Relaxed structures from a DFT study of the N vacancy at the threading edge (a-type) dislocation in GaN (P63mc)

They can include metastable forms and reference structures, such as a clean host or a free molecule. Learned potentials proposed many of the starting structures, and made any amorphous part.

The defect in the dipole's cell (Ga340N339, charge +1), relaxed in r2SCAN:
679
Lattice="27.1054 0 -0.0001 1.511 27.6512 -0.0001 0 0 10.3674" pbc="T T T"
Ga 19.521 1.556 -0.001
Ga 22.861 1.605 -0.001
Ga 26.251 1.756 -0.001
Ga 7.867 4.753 -0.001
Ga 17.971 9.803 0
Ga 21.072 9.765 -0.001
Ga 24.166 9.846 0
Ga 19.515 12.533 0.002
Ga 16.492 12.688 0
Ga 25.585 12.766 0
Ga 21.036 15.229 0.005
Ga 18.048 15.41 0
Ga 24.011 15.449 0.006
Ga 15.078 15.664 0.001
Ga 26.972 15.771 0
Ga 12.08 15.865 0.001
Ga 2.889 15.977 0.001
Ga 9.044 16.017 0
Ga 5.964 16.058 0
Ga 16.738 18.415 0.007
Ga 25.316 18.491 0.01
Ga 13.705 18.606 0.004
Ga 1.257 18.686 0.007
Ga 10.625 18.748 0.002
Ga 4.369 18.797 0.003
Ga 7.504 18.816 0.001
Ga 18.847 21.113 0.013
Ga 23.222 21.146 0.009
Ga 15.579 21.287 0.001
Ga 26.503 21.341 0.001
Ga 12.343 21.447 0
Ga 2.654 21.49 0.001
Ga 9.119 21.541 0
Ga 5.892 21.557 0
Ga 21.031 23.704 0.011
Ga 17.528 23.896 0.008
Ga 24.55 23.923 0.007
Ga 14.146 24.076 0.002
Ga 27.952 24.106 0.003
Ga 4.199 24.244 0
Ga 10.81 24.226 0
Ga 7.508 24.284 0
Ga 19.346 26.495 0.002
Ga 22.72 26.5 0.002
Ga 15.941 26.661 0.003
Ga 26.144 26.671 0.003
Ga 2.446 26.845 0.001
Ga 12.555 26.837 0.001
N 2.091 7.367 1.95
N 5.209 7.801 1.948
N 6.778 7.811 1.949
N 17.977 9.816 1.945
N 21.076 9.775 1.943
N 24.169 9.858 1.943
N 14.905 9.956 1.946
N 11.877 10.149 1.943
N 27.205 10.066 1.942
N 3.03 10.384 1.921
N 8.941 10.423 1.922
N 5.985 10.656 1.897
N 19.528 12.562 1.937
N 22.571 12.57 1.932
N 16.504 12.705 1.941
N 25.566 12.798 1.94
N 13.51 12.92 1.944
N 1.426 13.079 1.936
N 10.532 13.141 1.937
N 4.431 13.3 1.928
N 7.523 13.32 1.928
N 21.049 15.285 1.923
N 18.054 15.42 1.932
N 23.986 15.5 1.934
N 15.092 15.688 1.944
N 26.95 15.794 1.939
N 12.091 15.884 1.942
N 2.87 15.996 1.939
N 9.056 16.035 1.939
N 5.961 16.073 1.939
N 19.659 18.05 1.914
N 16.746 18.431 1.948
N 25.235 18.493 1.95
N 13.708 18.62 1.947
N 1.223 18.69 1.95
N 4.358 18.8 1.947
N 7.503 18.821 1.946
N 10.63 18.757 1.946
N 23.461 21.181 1.945
N 19.521 1.53 1.964
N 16.193 1.585 1.965
N 22.858 1.574 1.965
N 12.82 1.743 1.964
N 26.252 1.726 1.964
N 2.561 1.91 1.966
N 9.424 1.923 1.967
N 5.996 2.086 1.973
N 17.881 4.277 1.958
N 21.165 4.263 1.958
N 24.474 4.335 1.959
N 14.586 4.371 1.96
N 0.732 4.497 1.961
N 11.243 4.534 1.962
N 4.168 4.71 1.97
N 7.818 4.727 1.971
N 19.523 7.007 1.952
N 22.733 7.029 1.952
N 16.322 7.074 1.953
N 25.955 7.146 1.952
N 13.119 7.214 1.954
N 9.891 7.415 1.951
N 18.652 21.123 1.95
N 15.518 21.292 1.954
N 26.569 21.339 1.953
N 12.328 21.443 1.954
N 2.669 21.48 1.954
N 5.895 21.548 1.954
N 9.117 21.534 1.954
N 21.04 23.634 1.99
N 17.528 23.869 1.974
N 24.556 23.901 1.973
N 14.145 24.056 1.963
N 27.953 24.079 1.964
N 4.197 24.22 1.961
N 10.813 24.207 1.961
N 7.508 24.265 1.961
N 19.353 26.458 1.973
N 22.715 26.46 1.973
N 15.947 26.63 1.967
N 26.142 26.636 1.967
N 2.443 26.813 1.964
N 12.558 26.81 1.965
N 5.832 26.965 1.966
N 9.182 26.965 1.966
Ga 23.809 17.334 2.548
Ga 19.918 19.847 2.515
Ga 17.85 0.676 2.592
Ga 21.193 0.677 2.592
Ga 14.473 0.824 2.592
Ga 24.588 0.828 2.593
Ga 0.891 1.002 2.593
Ga 11.086 1.002 2.593
Ga 4.31 1.171 2.59
Ga 7.682 1.171 2.59
Ga 16.216 3.438 2.59
Ga 19.52 3.382 2.591
Ga 22.832 3.424 2.591
Ga 12.88 3.587 2.591
Ga 26.188 3.567 2.591
Ga 2.485 3.752 2.595
Ga 9.498 3.769 2.595
Ga 5.996 3.967 2.595
Ga 17.906 6.121 2.591
Ga 21.134 6.106 2.59
Ga 14.683 6.216 2.59
Ga 24.375 6.176 2.59
Ga 0.531 6.334 2.589
Ga 11.447 6.378 2.589
Ga 3.818 6.535 2.59
Ga 8.173 6.555 2.591
Ga 19.517 8.843 2.593
Ga 16.399 8.915 2.593
Ga 22.65 8.865 2.593
Ga 25.758 8.98 2.594
Ga 13.32 9.057 2.593
Ga 1.697 9.193 2.594
Ga 10.289 9.248 2.594
Ga 4.607 9.558 2.586
Ga 7.375 9.574 2.586
Ga 17.977 11.645 2.593
Ga 21.054 11.597 2.593
Ga 24.133 11.684 2.593
Ga 14.942 11.798 2.592
Ga 27.143 11.908 2.59
Ga 11.944 12 2.59
Ga 3.001 12.204 2.589
Ga 8.97 12.244 2.589
Ga 5.983 12.411 2.588
Ga 19.513 14.372 2.596
Ga 22.575 14.37 2.593
Ga 16.498 14.533 2.592
Ga 25.561 14.63 2.595
Ga 13.525 14.768 2.59
Ga 1.423 14.907 2.591
Ga 10.528 14.972 2.59
Ga 4.437 15.104 2.592
Ga 7.502 15.124 2.591
Ga 21.162 17.082 2.563
Ga 18.097 17.222 2.594
Ga 15.155 17.531 2.592
Ga 26.86 17.617 2.595
Ga 12.125 17.72 2.591
Ga 2.827 17.816 2.592
Ga 5.94 17.893 2.591
Ga 9.052 17.858 2.591
Ga 22.157 20.002 2.554
Ga 17.004 20.259 2.596
Ga 25.084 20.325 2.607
Ga 13.87 20.452 2.589
Ga 28.217 20.518 2.592
Ga 4.304 20.628 2.59
Ga 7.504 20.65 2.59
Ga 10.697 20.587 2.589
Ga 19.17 22.911 2.605
Ga 22.91 22.969 2.606
Ga 15.768 23.117 2.59
Ga 26.321 23.162 2.592
Ga 2.563 23.311 2.59
Ga 12.437 23.277 2.589
Ga 5.866 23.383 2.59
Ga 9.146 23.37 2.589
Ga 21.032 25.554 2.594
Ga 17.603 25.714 2.593
Ga 24.476 25.741 2.594
Ga 14.208 25.893 2.592
Ga 27.889 25.915 2.593
Ga 4.17 26.062 2.591
Ga 7.508 26.11 2.59
Ga 10.839 26.05 2.591
N 17.911 6.126 4.544
N 21.128 6.113 4.544
N 14.709 6.216 4.543
N 24.349 6.182 4.542
N 0.448 6.325 4.538
N 11.532 6.364 4.539
N 3.56 6.493 4.519
N 8.436 6.512 4.52
N 19.515 8.841 4.537
N 16.402 8.906 4.536
N 22.643 8.862 4.536
N 13.339 9.043 4.535
N 25.741 8.971 4.533
N 1.659 9.172 4.529
N 10.331 9.225 4.53
N 4.536 9.543 4.498
N 7.451 9.559 4.499
N 17.968 11.632 4.532
N 21.055 11.593 4.531
N 24.138 11.674 4.53
N 14.937 11.784 4.534
N 27.151 11.889 4.53
N 11.941 11.98 4.534
N 2.998 12.199 4.521
N 8.976 12.238 4.521
N 5.985 12.376 4.509
N 19.503 14.351 4.525
N 22.587 14.368 4.522
N 16.496 14.528 4.531
N 25.579 14.608 4.53
N 13.52 14.749 4.535
N 1.433 14.897 4.53
N 10.523 14.961 4.532
N 4.445 15.088 4.526
N 7.496 15.108 4.526
N 21.058 17.023 4.486
N 18.1 17.245 4.52
N 23.96 17.308 4.492
N 15.161 17.52 4.537
N 26.897 17.618 4.535
N 12.127 17.71 4.538
N 2.841 17.81 4.535
N 5.942 17.888 4.535
N 9.049 17.85 4.536
N 20.266 19.862 4.542
N 13.916 20.45 4.549
N 28.172 20.523 4.549
N 4.29 20.635 4.546
N 10.708 20.589 4.546
N 7.503 20.655 4.545
N 17.847 0.696 4.559
N 21.197 0.699 4.559
N 14.473 0.848 4.556
N 24.586 0.854 4.556
N 0.888 1.03 4.557
N 11.087 1.026 4.557
N 4.314 1.204 4.561
N 7.677 1.202 4.561
N 19.519 3.396 4.552
N 22.829 3.443 4.551
N 16.217 3.453 4.552
N 12.889 3.601 4.552
N 26.179 3.586 4.551
N 2.471 3.767 4.559
N 9.512 3.779 4.559
N 5.996 4.027 4.572
N 21.827 19.878 4.574
N 17.15 20.25 4.552
N 24.933 20.314 4.557
N 19.217 22.935 4.574
N 22.864 22.965 4.574
N 15.79 23.126 4.56
N 26.297 23.173 4.56
N 2.554 23.33 4.554
N 12.444 23.29 4.554
N 5.862 23.399 4.551
N 9.147 23.384 4.551
N 21.034 25.578 4.57
N 17.608 25.736 4.561
N 24.469 25.76 4.561
N 14.211 25.915 4.557
N 27.884 25.941 4.557
N 4.171 26.09 4.557
N 7.507 26.132 4.555
N 10.836 26.074 4.557
Ga 4.883 7.718 5.082
Ga 7.109 7.733 5.084
Ga 16.188 1.614 5.183
Ga 19.521 1.556 5.183
Ga 22.862 1.606 5.183
Ga 12.82 1.768 5.182
Ga 26.251 1.757 5.183
Ga 2.558 1.937 5.182
Ga 9.427 1.946 5.182
Ga 5.997 2.122 5.179
Ga 17.88 4.293 5.18
Ga 21.162 4.281 5.18
Ga 14.591 4.385 5.178
Ga 24.467 4.354 5.179
Ga 0.713 4.511 5.176
Ga 11.262 4.545 5.176
Ga 4.123 4.737 5.182
Ga 7.867 4.754 5.183
Ga 19.521 7.011 5.18
Ga 22.72 7.034 5.179
Ga 16.332 7.075 5.179
Ga 25.912 7.146 5.177
Ga 13.165 7.21 5.177
Ga 1.945 7.356 5.176
Ga 10.041 7.402 5.177
Ga 17.972 9.805 5.183
Ga 21.073 9.768 5.183
Ga 24.165 9.848 5.184
Ga 14.908 9.944 5.182
Ga 27.193 10.049 5.181
Ga 11.893 10.132 5.181
Ga 3.01 10.38 5.176
Ga 8.966 10.418 5.176
Ga 5.988 10.578 5.164
Ga 19.518 12.539 5.185
Ga 22.578 12.558 5.187
Ga 16.494 12.691 5.184
Ga 25.583 12.769 5.182
Ga 13.499 12.898 5.182
Ga 1.44 13.062 5.181
Ga 10.525 13.127 5.181
Ga 4.448 13.27 5.18
Ga 7.511 13.29 5.18
Ga 21.04 15.254 5.18
Ga 18.052 15.417 5.188
Ga 24.01 15.476 5.174
Ga 15.08 15.665 5.184
Ga 26.973 15.773 5.186
Ga 12.08 15.865 5.184
Ga 2.889 15.977 5.184
Ga 9.045 16.017 5.184
Ga 5.965 16.059 5.183
Ga 19.656 18.091 5.185
Ga 22.417 18.115 5.224
Ga 16.741 18.415 5.19
Ga 25.312 18.482 5.183
Ga 13.708 18.605 5.186
Ga 1.258 18.686 5.186
Ga 10.626 18.747 5.185
Ga 4.369 18.796 5.184
Ga 7.504 18.816 5.184
Ga 18.852 21.117 5.194
Ga 23.236 21.16 5.206
Ga 15.58 21.287 5.186
Ga 26.508 21.343 5.192
Ga 12.344 21.447 5.184
Ga 2.655 21.491 5.186
Ga 9.12 21.541 5.183
Ga 5.893 21.557 5.184
Ga 21.032 23.709 5.2
Ga 17.527 23.898 5.194
Ga 24.555 23.929 5.197
Ga 14.146 24.076 5.186
Ga 27.953 24.107 5.187
Ga 4.2 24.244 5.184
Ga 10.81 24.226 5.183
Ga 7.508 24.284 5.183
Ga 19.345 26.496 5.186
Ga 22.721 26.501 5.186
Ga 15.941 26.661 5.186
Ga 26.145 26.672 5.187
Ga 2.446 26.845 5.185
Ga 12.555 26.838 5.184
Ga 5.837 26.994 5.182
Ga 9.177 26.991 5.182
N 19.522 1.531 7.148
N 16.193 1.587 7.149
N 22.858 1.575 7.149
N 12.82 1.744 7.148
N 26.252 1.727 7.147
N 2.561 1.91 7.15
N 17.881 4.278 7.142
N 21.165 4.264 7.142
N 24.474 4.335 7.143
N 14.586 4.371 7.143
N 0.732 4.496 7.145
N 11.242 4.535 7.146
N 19.523 7.008 7.135
N 22.733 7.03 7.135
N 16.321 7.074 7.136
N 25.955 7.146 7.136
N 13.119 7.214 7.137
N 2.091 7.365 7.133
N 9.891 7.415 7.135
N 5.21 7.8 7.132
N 6.779 7.81 7.133
N 17.976 9.815 7.128
N 21.076 9.777 7.127
N 24.169 9.859 7.126
N 14.905 9.956 7.129
N 11.877 10.148 7.127
N 27.208 10.06 7.124
N 3.032 10.382 7.105
N 8.941 10.422 7.105
N 5.986 10.655 7.081
N 19.525 12.559 7.12
N 22.571 12.58 7.119
N 16.503 12.706 7.125
N 25.576 12.782 7.121
N 13.509 12.919 7.127
N 1.43 13.074 7.119
N 10.532 13.14 7.12
N 4.434 13.299 7.111
N 7.524 13.319 7.111
N 21.036 15.294 7.103
N 18.049 15.429 7.119
N 24.016 15.483 7.113
N 15.086 15.688 7.128
N 26.966 15.79 7.127
N 12.089 15.883 7.126
N 2.879 15.995 7.123
N 9.056 16.035 7.123
N 5.965 16.073 7.122
N 19.585 18.11 7.101
N 22.484 18.131 7.127
N 16.703 18.441 7.128
N 25.35 18.499 7.126
N 13.692 18.622 7.129
N 1.274 18.698 7.128
N 4.375 18.803 7.129
N 7.508 18.822 7.129
N 10.625 18.758 7.129
N 18.611 21.146 7.125
N 23.463 21.178 7.132
N 15.503 21.298 7.137
N 26.577 21.345 7.14
N 12.322 21.446 7.137
N 2.675 21.485 7.138
N 9.117 21.536 7.137
N 5.898 21.551 7.137
N 14.142 24.059 7.147
N 27.955 24.082 7.148
N 4.198 24.223 7.145
N 10.812 24.208 7.145
N 7.509 24.267 7.144
N 2.444 26.814 7.148
N 12.558 26.812 7.148
N 5.832 26.966 7.15
N 9.182 26.966 7.15
N 9.423 1.924 7.15
N 5.996 2.087 7.156
N 4.168 4.709 7.154
N 7.818 4.727 7.155
N 21.036 23.639 7.174
N 17.521 23.88 7.158
N 24.557 23.902 7.159
N 19.353 26.46 7.157
N 22.715 26.462 7.157
N 15.944 26.633 7.151
N 26.142 26.638 7.151
Ga 19.918 19.926 7.718
Ga 22.147 19.956 7.692
Ga 17.85 0.677 7.776
Ga 21.193 0.678 7.776
Ga 14.472 0.827 7.776
Ga 24.588 0.828 7.776
Ga 0.891 1.003 7.777
Ga 11.085 1.003 7.777
Ga 4.31 1.171 7.774
Ga 7.681 1.172 7.774
Ga 16.216 3.438 7.774
Ga 19.52 3.382 7.775
Ga 22.832 3.425 7.774
Ga 12.88 3.588 7.774
Ga 26.188 3.567 7.774
Ga 2.485 3.752 7.778
Ga 9.498 3.769 7.778
Ga 5.996 3.967 7.779
Ga 17.906 6.122 7.774
Ga 21.134 6.106 7.774
Ga 14.683 6.216 7.773
Ga 24.375 6.176 7.773
Ga 0.53 6.333 7.772
Ga 11.447 6.378 7.772
Ga 3.819 6.534 7.773
Ga 8.173 6.555 7.774
Ga 19.517 8.845 7.776
Ga 16.398 8.915 7.777
Ga 22.649 8.865 7.776
Ga 25.758 8.98 7.777
Ga 13.321 9.057 7.777
Ga 1.699 9.19 7.777
Ga 10.289 9.248 7.777
Ga 4.609 9.557 7.77
Ga 7.376 9.573 7.77
Ga 17.976 11.644 7.777
Ga 21.055 11.601 7.776
Ga 24.132 11.686 7.776
Ga 14.941 11.798 7.776
Ga 27.15 11.899 7.774
Ga 11.943 11.999 7.774
Ga 3.005 12.201 7.773
Ga 8.97 12.243 7.773
Ga 5.985 12.41 7.772
Ga 19.509 14.369 7.773
Ga 22.575 14.39 7.77
Ga 16.495 14.535 7.775
Ga 25.58 14.607 7.771
Ga 13.522 14.766 7.774
Ga 1.435 14.901 7.775
Ga 10.528 14.971 7.774
Ga 4.443 15.101 7.775
Ga 7.504 15.122 7.775
Ga 21.036 17.077 7.766
Ga 18.058 17.243 7.769
Ga 24.016 17.286 7.78
Ga 15.133 17.531 7.777
Ga 26.932 17.622 7.777
Ga 12.117 17.719 7.775
Ga 2.855 17.816 7.777
Ga 5.949 17.893 7.775
Ga 9.052 17.858 7.775
Ga 16.989 20.263 7.775
Ga 25.087 20.317 7.776
Ga 1.119 20.521 7.774
Ga 13.863 20.453 7.772
Ga 4.308 20.63 7.773
Ga 10.694 20.588 7.772
Ga 7.505 20.651 7.773
Ga 19.164 22.917 7.784
Ga 22.907 22.947 7.784
Ga 15.765 23.12 7.773
Ga 26.321 23.164 7.775
Ga 2.565 23.314 7.774
Ga 12.435 23.278 7.773
Ga 5.866 23.384 7.773
Ga 9.146 23.371 7.773
Ga 21.033 25.553 7.777
Ga 17.601 25.72 7.778
Ga 24.475 25.74 7.778
Ga 14.207 25.896 7.776
Ga 27.889 25.916 7.777
Ga 4.17 26.064 7.775
Ga 7.508 26.111 7.774
Ga 10.838 26.051 7.774
N 17.847 0.696 9.743
N 21.196 0.698 9.743
N 14.473 0.847 9.74
N 24.586 0.853 9.74
N 0.888 1.03 9.741
N 11.087 1.026 9.741
N 4.314 1.203 9.745
N 7.677 1.202 9.745
N 19.519 3.396 9.736
N 22.829 3.442 9.735
N 16.217 3.453 9.735
N 12.889 3.601 9.736
N 26.179 3.586 9.735
N 2.471 3.766 9.742
N 9.512 3.779 9.743
N 17.911 6.126 9.727
N 21.128 6.113 9.727
N 14.708 6.216 9.726
N 24.349 6.182 9.726
N 0.448 6.325 9.722
N 11.532 6.364 9.723
N 3.56 6.492 9.703
N 8.435 6.512 9.704
N 19.514 8.84 9.72
N 16.401 8.905 9.72
N 22.643 8.861 9.719
N 13.339 9.042 9.719
N 25.742 8.97 9.717
N 1.659 9.171 9.713
N 10.331 9.225 9.714
N 4.536 9.543 9.682
N 7.451 9.559 9.683
N 17.966 11.629 9.716
N 21.053 11.59 9.714
N 24.141 11.672 9.713
N 14.936 11.782 9.718
N 27.153 11.887 9.715
N 11.941 11.98 9.718
N 2.998 12.198 9.704
N 8.976 12.238 9.705
N 5.985 12.376 9.693
N 19.498 14.343 9.705
N 22.586 14.362 9.701
N 16.492 14.524 9.714
N 25.581 14.602 9.711
N 13.518 14.749 9.719
N 1.434 14.896 9.714
N 10.522 14.961 9.715
N 4.445 15.088 9.71
N 7.496 15.107 9.71
N 21.04 16.997 9.695
N 18.086 17.237 9.702
N 23.976 17.29 9.73
N 15.157 17.519 9.724
N 26.898 17.619 9.724
N 12.125 17.71 9.723
N 2.841 17.811 9.722
N 5.941 17.888 9.72
N 9.048 17.85 9.721
N 17.145 20.249 9.736
N 24.927 20.309 9.734
N 13.913 20.45 9.733
N 28.171 20.522 9.733
N 4.29 20.635 9.73
N 10.708 20.589 9.73
N 7.502 20.655 9.729
N 15.79 23.126 9.744
N 26.296 23.172 9.744
N 2.553 23.33 9.738
N 12.444 23.291 9.738
N 5.862 23.399 9.735
N 9.147 23.384 9.735
N 17.608 25.735 9.746
N 24.467 25.757 9.746
N 14.211 25.915 9.741
N 27.883 25.94 9.741
N 4.17 26.09 9.741
N 7.507 26.132 9.739
N 10.836 26.074 9.74
N 5.996 4.026 9.755
N 20.242 19.841 9.768
N 21.801 19.85 9.8
N 19.214 22.93 9.757
N 22.859 22.954 9.757
N 21.034 25.576 9.754
Ga 4.883 7.718 10.266
Ga 7.109 7.732 10.268
Ga 5.988 10.578 10.348
Ga 16.188 1.613 10.366
Ga 12.82 1.768 10.366
Ga 2.558 1.936 10.366
Ga 9.427 1.946 10.366
Ga 5.997 2.121 10.363
Ga 17.88 4.292 10.364
Ga 21.162 4.28 10.364
Ga 14.59 4.385 10.362
Ga 24.467 4.354 10.362
Ga 0.713 4.51 10.36
Ga 11.262 4.545 10.359
Ga 4.123 4.737 10.366
Ga 19.521 7.01 10.364
Ga 22.72 7.033 10.363
Ga 16.331 7.074 10.363
Ga 25.912 7.146 10.361
Ga 13.164 7.21 10.36
Ga 1.946 7.355 10.361
Ga 10.041 7.402 10.361
Ga 14.907 9.943 10.366
Ga 27.193 10.048 10.366
Ga 11.893 10.132 10.365
Ga 3.01 10.38 10.36
Ga 8.966 10.418 10.36
Ga 22.578 12.552 10.365
Ga 13.498 12.897 10.366
Ga 1.44 13.062 10.365
Ga 10.524 13.127 10.365
Ga 4.448 13.27 10.364
Ga 7.511 13.29 10.364
Ga 19.639 18.072 10.364
Ga 22.403 18.097 10.357
Ga 5.837 26.993 10.366
Ga 9.177 26.991 10.366
